Relaxed crystal structures

CsFe2P5O16 (Pc), relaxed in r2SCAN+U:
{"group": "Pc", "cell": {"a": 7.553, "b": 9.416, "c": 10.332, "beta": 112.08}, "sites": [["Cs", "2a", 0, 0.1977, 0], ["Fe", "2a", 0.0647, 0.3693, 0.604], ["Fe", "2a", 0.6214, 0.1407, 0.2113], ["P", "2a", 0.3819, 0.1398, 0.6158], ["P", "2a", 0.4284, 0.2961, 0.8705], ["P", "2a", 0.4812, 0.4581, 0.2321], ["P", "2a", 0.7151, 0.1267, 0.5447], ["P", "2a", 0.8749, 0.4171, 0.2705], ["O", "2a", 0.186, 0.2007, 0.5497], ["O", "2a", 0.2146, 0.2999, 0.8083], ["O", "2a", 0.3115, 0.4806, 0.6185], ["O", "2a", 0.3868, 0.018, 0.14], ["O", "2a", 0.4795, 0.3028, 0.2628], ["O", "2a", 0.5014, 0.2147, 0.7629], ["O", "2a", 0.5017, 0.1813, 0.526], ["O", "2a", 0.5141, 0.4523, 0.8727], ["O", "2a", 0.5245, 0.2331, 0.0106], ["O", "2a", 0.667, 0.4938, 0.2014], ["O", "2a", 0.6973, 0.068, 0.4038], ["O", "2a", 0.765, 0.0115, 0.6557], ["O", "2a", 0.8462, 0.2581, 0.2531], ["O", "2a", 0.8418, 0.2554, 0.5916], ["O", "2a", 0.9531, 0.4631, 0.4216], ["O", "2a", 0.9863, 0.4683, 0.1859]]}

CsFeMo2O8 (P-3), relaxed in r2SCAN+U:
{"group": "P-3", "cell": {"a": 5.568, "c": 8.217}, "sites": [["Cs", "1b", 0, 0, 0.5], ["Fe", "1a", 0, 0, 0], ["Mo", "2d", "1/3", "2/3", 0.2072], ["O", "2d", "1/3", "2/3", 0.4171], ["O", "6g", 0.2368, 0.3249, 0.1423]]}

Cs3Fe2W9O30 (Cm), relaxed in r2SCAN+U:
{"group": "Cm", "cell": {"a": 12.84, "b": 7.395, "c": 14.677, "beta": 105.27}, "sites": [["Cs", "2a", 0.05, 0, 0.15], ["Cs", "2a", 0.7681, 0, 0.2963], ["Cs", "2a", 0.2536, 0, 0.7486], ["Fe", "2a", 0.3186, 0, 0.4423], ["Fe", "2a", 0.7028, 0, 0.602], ["W", "2a", 0.5153, 0, 0.0259], ["W", "4b", 0.2594, 0.2527, 0.0171], ["W", "2a", 0.3999, 0, 0.228], ["W", "2a", 0.6118, 0, 0.8078], ["W", "4b", 0.568, 0.2523, 0.4364], ["W", "4b", 0.4505, 0.2541, 0.6069], ["O", "2a", 0.2169, 0, 1.0074], ["O", "2a", 0.8093, 0, 0.0485], ["O", "4b", 0.3947, 0.1835, 1.0032], ["O", "4b", 0.633, 0.1852, 0.0547], ["O", "2a", 0.5089, 0, 0.1568], ["O", "2a", 0.5178, 0, 0.8997], ["O", "4b", 0.3271, 0.1852, 0.1577], ["O", "4b", 0.6972, 0.1907, 0.8948], ["O", "2a", 0.3185, 0, 0.3132], ["O", "2a", 0.705, 0, 0.7395], ["O", "4b", 0.4982, 0.1882, 0.3145], ["O", "4b", 0.5177, 0.1854, 0.7284], ["O", "2a", 0.6144, 0, 0.4506], ["O", "2a", 0.3991, 0, 0.5856], ["O", "4b", 0.4169, 0.2244, 0.4673], ["O", "4b", 0.597, 0.2267, 0.5728], ["O", "2a", 0.0242, 0, 0.4259], ["O", "2a", 0.9936, 0, 0.6151], ["O", "4b", 0.1984, 0.1775, 0.4289], ["O", "4b", 0.8212, 0.1823, 0.6146]]}

Cs3Fe2W9O30 (P1), relaxed in r2SCAN+U:
{"group": "P1", "cell": {"a": 7.459, "b": 7.489, "c": 14.563, "alpha": 103.72, "beta": 103.85, "gamma": 59.82}, "sites": [["Cs", "1a", 0.05, 0.05, 0.15], ["Cs", "1a", 0.7862, 0.7586, 0.293], ["Cs", "1a", 0.267, 0.2359, 0.7303], ["Fe", "1a", 0.3317, 0.2958, 0.4244], ["Fe", "1a", 0.7264, 0.683, 0.5856], ["W", "1a", 0.4791, 0.527, 0.0018], ["W", "1a", 0.9853, 0.5119, 0.0138], ["W", "1a", 0.4963, 0.0267, 0], ["W", "1a", 0.424, 0.3787, 0.2178], ["W", "1a", 0.6381, 0.5951, 0.7942], ["W", "1a", 0.3408, 0.794, 0.4217], ["W", "1a", 0.8465, 0.2852, 0.4209], ["W", "1a", 0.2081, 0.6983, 0.5923], ["W", "1a", 0.7104, 0.1879, 0.5896], ["O", "1a", 0.218, 0.1977, 0.9798], ["O", "1a", 0.8113, 0.7886, 0.0297], ["O", "1a", 0.2139, 0.5662, 0.9781], ["O", "1a", 0.5745, 0.1958, 0.9727], ["O", "1a", 0.4359, 0.7918, 0.0325], ["O", "1a", 0.8106, 0.4322, 0.0364], ["O", "1a", 0.5196, 0.4718, 0.1297], ["O", "1a", 0.5289, 0.4909, 0.8792], ["O", "1a", 0.1467, 0.4908, 0.1315], ["O", "1a", 0.5344, 0.0989, 0.1306], ["O", "1a", 0.5235, 0.8513, 0.8792], ["O", "1a", 0.8936, 0.4886, 0.8782], ["O", "1a", 0.3253, 0.2815, 0.282], ["O", "1a", 0.7242, 0.6911, 0.7249], ["O", "1a", 0.3223, 0.6593, 0.2971], ["O", "1a", 0.7077, 0.2764, 0.2966], ["O", "1a", 0.3618, 0.6859, 0.716], ["O", "1a", 0.7289, 0.3249, 0.7162], ["O", "1a", 0.6317, 0.5854, 0.4351], ["O", "1a", 0.4275, 0.3901, 0.5782], ["O", "1a", 0.2041, 0.6323, 0.4564], ["O", "1a", 0.6617, 0.1696, 0.4517], ["O", "1a", 0.396, 0.8065, 0.5595], ["O", "1a", 0.852, 0.343, 0.5575], ["O", "1a", 0.0455, 0.0019, 0.4111], ["O", "1a", 1.0148, 0.9767, 0.6061], ["O", "1a", 0.0316, 0.3565, 0.4083], ["O", "1a", 0.3966, -0.0134, 0.4071], ["O", "1a", 0.663, -0.0123, 0.6008], ["O", "1a", 0.0279, 0.6174, 0.6008]]}

CsFe(SO4)2 (P-3), relaxed in r2SCAN+U:
{"group": "P-3", "cell": {"a": 4.914, "c": 8.818}, "sites": [["Cs", "1b", 0, 0, 0.5], ["Fe", "1a", 0, 0, 0], ["S", "2d", "1/3", "2/3", 0.1905], ["O", "2d", "1/3", "2/3", 0.3553], ["O", "6g", 0.2858, 0.3609, 0.1339]]}

CsFe(SO4)2 (P-3), relaxed in r2SCANh:
{"group": "P-3", "cell": {"a": 4.91, "c": 8.799}, "sites": [["Cs", "1b", 0, 0, 0.5], ["Fe", "1a", 0, 0, 0], ["S", "2d", "1/3", "2/3", 0.1898], ["O", "2d", "1/3", "2/3", 0.3543], ["O", "6g", 0.2824, 0.3608, 0.133]]}

Cs4Fe3I5O24 (P2/m), relaxed in r2SCAN+U:
{"group": "P2/m", "cell": {"a": 7.086, "b": 7.311, "c": 10.373, "beta": 89.17}, "sites": [["Cs", "2m", 0.2477, 0, 0.6498], ["Cs", "2n", 0.2535, 0.5, 0.8794], ["Fe", "1a", 0, 0, 0], ["Fe", "1d", 0.5, 0, 0], ["Fe", "1f", 0, 0.5, 0.5], ["I", "1h", 0.5, 0.5, 0.5], ["I", "4o", 0.2411, 0.2474, 0.2495], ["O", "2m", 0.2554, 0, 0.9476], ["O", "2m", 0.2463, 0, 0.3279], ["O", "4o", 0.0536, 0.1995, 0.1372], ["O", "4o", 0.4432, 0.1969, 0.1438], ["O", "2n", 0.2563, 0.5, 0.186], ["O", "2n", 0.2607, 0.5, 0.5706], ["O", "4o", 0.0659, 0.3031, 0.3759], ["O", "4o", 0.4455, 0.3074, 0.3783]]}

Cs4Fe3I5O24 (P2), relaxed in r2SCAN+U:
{"group": "P2", "cell": {"a": 7.244, "b": 7.234, "c": 10.252, "beta": 90.51}, "sites": [["Cs", "2e", 0.2508, 0.005, 0.6358], ["Cs", "2e", 0.2395, 0.491, 0.8865], ["Fe", "1a", 0, 0.0229, 0], ["Fe", "2e", 0.2394, 0.2429, 0.2421], ["I", "1c", 0.5, 0.0135, 0], ["I", "2e", 0.2453, 0.7506, 0.2437], ["I", "1b", 0, 0.4901, 0.5], ["I", "1d", 0.5, 0.488, 0.5], ["O", "2e", 0.2653, 0.9803, 0.9381], ["O", "2e", 0.2576, 0.9782, 0.3227], ["O", "2e", 0.0554, 0.1913, 0.1296], ["O", "2e", 0.0548, 0.803, 0.1348], ["O", "2e", 0.4514, 0.1875, 0.1247], ["O", "2e", 0.4492, 0.8008, 0.1307], ["O", "2e", 0.2553, 0.5121, 0.1877], ["O", "2e", 0.2506, 0.5058, 0.5739], ["O", "2e", 0.0513, 0.3158, 0.3793], ["O", "2e", 0.4442, 0.3139, 0.3793], ["O", "2e", 0.0541, 0.692, 0.3832], ["O", "2e", 0.444, 0.6925, 0.3841]]}

Cs3Fe2W9O30 (P1), relaxed in r2SCAN+U:
{"group": "P1", "cell": {"a": 7.471, "b": 7.411, "c": 13.775, "alpha": 95.02, "beta": 97.23, "gamma": 60.09}, "sites": [["Cs", "1a", 0.022, 0.022, 0.138], ["Cs", "1a", 0.9849, 1.0148, 0.8457], ["Cs", "1a", -0.0104, -0.0784, 0.5226], ["Fe", "1a", 0.4298, 0.3547, 0.4607], ["Fe", "1a", 0.5872, 0.6584, 0.5138], ["W", "1a", 0.5322, 0.5002, -0.0129], ["W", "1a", 1.0111, 0.5372, -0.0124], ["W", "1a", 0.4883, 0.0227, 0.9894], ["W", "1a", 0.5399, 0.511, 0.2588], ["W", "1a", 0.031, 0.5346, 0.2684], ["W", "1a", 0.533, 0.025, 0.2658], ["W", "1a", 0.4725, 0.509, 0.7169], ["W", "1a", 0.9537, 0.5263, 0.7085], ["W", "1a", 0.4407, 1.0241, 0.7089], ["O", "1a", 0.2214, 0.221, -0.0002], ["O", "1a", 0.2251, 0.5925, 0.0006], ["O", "1a", 0.5856, 0.2197, 0.0017], ["O", "1a", 0.7994, 0.8022, 0.9762], ["O", "1a", 0.7963, 0.4343, 0.9741], ["O", "1a", 0.4352, 0.7978, 0.9734], ["O", "1a", 0.5617, 0.5352, 0.1272], ["O", "1a", 1.0018, 0.5301, 0.1235], ["O", "1a", 0.5557, 0.9739, 0.1255], ["O", "1a", 0.4619, 0.4725, 0.8477], ["O", "1a", 0.0214, 0.4791, 0.8529], ["O", "1a", 0.4663, 0.041, 0.849], ["O", "1a", 0.265, 0.2292, 0.2456], ["O", "1a", 0.2662, 0.5981, 0.2433], ["O", "1a", 0.6268, 0.2327, 0.2458], ["O", "1a", 0.7516, 0.7916, 0.7322], ["O", "1a", 0.7468, 0.425, 0.7286], ["O", "1a", 0.3827, 0.7874, 0.7311], ["O", "1a", 0.8469, 0.812, 0.2772], ["O", "1a", 0.4848, 0.8097, 0.278], ["O", "1a", 0.8489, 0.4451, 0.2758], ["O", "1a", 0.1642, 0.2117, 0.6983], ["O", "1a", 0.5285, 0.2094, 0.694], ["O", "1a", 0.1635, 0.5805, 0.7015], ["O", "1a", 0.5666, 0.5033, 0.3975], ["O", "1a", 0.1442, 0.5049, 0.3934], ["O", "1a", 0.5641, 0.0846, 0.3975], ["O", "1a", 0.4396, 0.5191, 0.5772], ["O", "1a", 0.875, 0.5202, 0.5803], ["O", "1a", 0.4593, 0.9234, 0.5816]]}
